Relaxed structures from a DFT study of a free-standing 1.75 nm thick (100) film of CoSi (P213); 32 atomic layers, both faces Co/Si-terminated and cut 0.87 Å above the next Co/Si layer

They can include metastable forms, forms that only their symmetry keeps from distorting, and reference structures, such as a clean host or a free molecule. Many lattices were held, and may come from another functional.

A film (16 Co and 16 Si atoms), relaxed in PBEsol:
32
Lattice="4.3833 0 0 0 4.3833 0 0 0 31.3" pbc="T T F"
Si 0.711 1.577 7.616
Co 1.512 3.756 7.651
Si 3.696 3.703 8.248
Co 2.865 1.544 8.438
Co 0.628 0.641 9.736
Si 1.506 2.87 9.752
Si 2.873 0.668 10.558
Co 3.749 2.818 10.613
Co 1.551 3.732 11.905
Si 0.685 1.497 11.951
Co 2.829 1.548 12.812
Si 3.696 3.691 12.762
Co 0.637 0.636 14.095
Si 1.506 2.875 14.144
Si 2.878 0.686 14.96
Co 3.745 2.828 15.011
Si 0.686 1.506 16.34
Co 1.553 3.747 16.289
Co 2.828 1.556 17.205
Si 3.698 3.7 17.156
Co 0.637 0.644 18.488
Si 1.505 2.884 18.538
Si 2.877 0.694 19.349
Co 3.742 2.843 19.395
Si 0.682 1.524 20.742
Co 1.558 3.757 20.687
Si 3.698 3.705 21.548
Co 2.82 1.55 21.564
Co 0.673 0.648 22.862
Si 1.504 2.872 23.052
Co 3.703 2.819 23.649
Si 2.902 0.615 23.684

A film (16 Co and 16 Si atoms), relaxed in r2SCAN:
32
Lattice="4.3833 0 0 0 4.3833 0 0 0 31.3" pbc="T T F"
Si 0.711 1.593 7.629
Co 1.515 3.773 7.66
Si 3.7 3.715 8.256
Co 2.866 1.557 8.452
Co 0.631 0.651 9.742
Si 1.507 2.879 9.76
Si 2.874 0.673 10.57
Co 3.751 2.825 10.621
Co 1.55 3.738 11.911
Si 0.684 1.503 11.957
Co 2.827 1.551 12.818
Si 3.696 3.694 12.769
Co 0.634 0.637 14.098
Si 1.504 2.875 14.145
Si 2.873 0.684 14.963
Co 3.742 2.828 15.012
Si 0.682 1.507 16.337
Co 1.55 3.747 16.288
Co 2.826 1.555 17.202
Si 3.696 3.7 17.155
Co 0.636 0.641 18.482
Si 1.504 2.881 18.531
Si 2.875 0.688 19.343
Co 3.741 2.837 19.389
Si 0.683 1.519 20.73
Co 1.559 3.75 20.679
Si 3.699 3.696 21.54
Co 2.823 1.541 21.558
Co 0.675 0.634 22.848
Si 1.508 2.86 23.044
Co 3.707 2.802 23.64
Si 2.902 0.598 23.671

A film (16 Co and 16 Si atoms, net moment 2.8 μB), relaxed in r2SCAN:
32
Lattice="4.3833 0 0 0 4.3833 0 0 0 31.3" pbc="T T F"
Si 0.702 1.595 7.598
Co 1.533 3.796 7.621
Si 3.721 3.724 8.206
Co 2.857 1.578 8.473
Co 0.62 0.642 9.737
Si 1.506 2.88 9.754
Si 2.871 0.671 10.568
Co 3.765 2.815 10.628
Co 1.545 3.739 11.903
Si 0.681 1.5 11.968
Co 2.824 1.548 12.818
Si 3.69 3.694 12.775
Co 0.634 0.634 14.1
Si 1.504 2.873 14.147
Si 2.873 0.684 14.965
Co 3.741 2.829 15.011
Si 0.681 1.507 16.335
Co 1.549 3.746 16.289
Co 2.826 1.558 17.2
Si 3.696 3.702 17.153
Co 0.632 0.643 18.482
Si 1.498 2.881 18.525
Si 2.872 0.692 19.332
Co 3.737 2.836 19.397
Si 0.679 1.521 20.732
Co 1.574 3.76 20.672
Si 3.698 3.695 21.546
Co 2.811 1.55 21.563
Co 0.666 0.614 22.827
Si 1.529 2.851 23.094
Si 2.894 0.597 23.702
Co 3.725 2.779 23.679
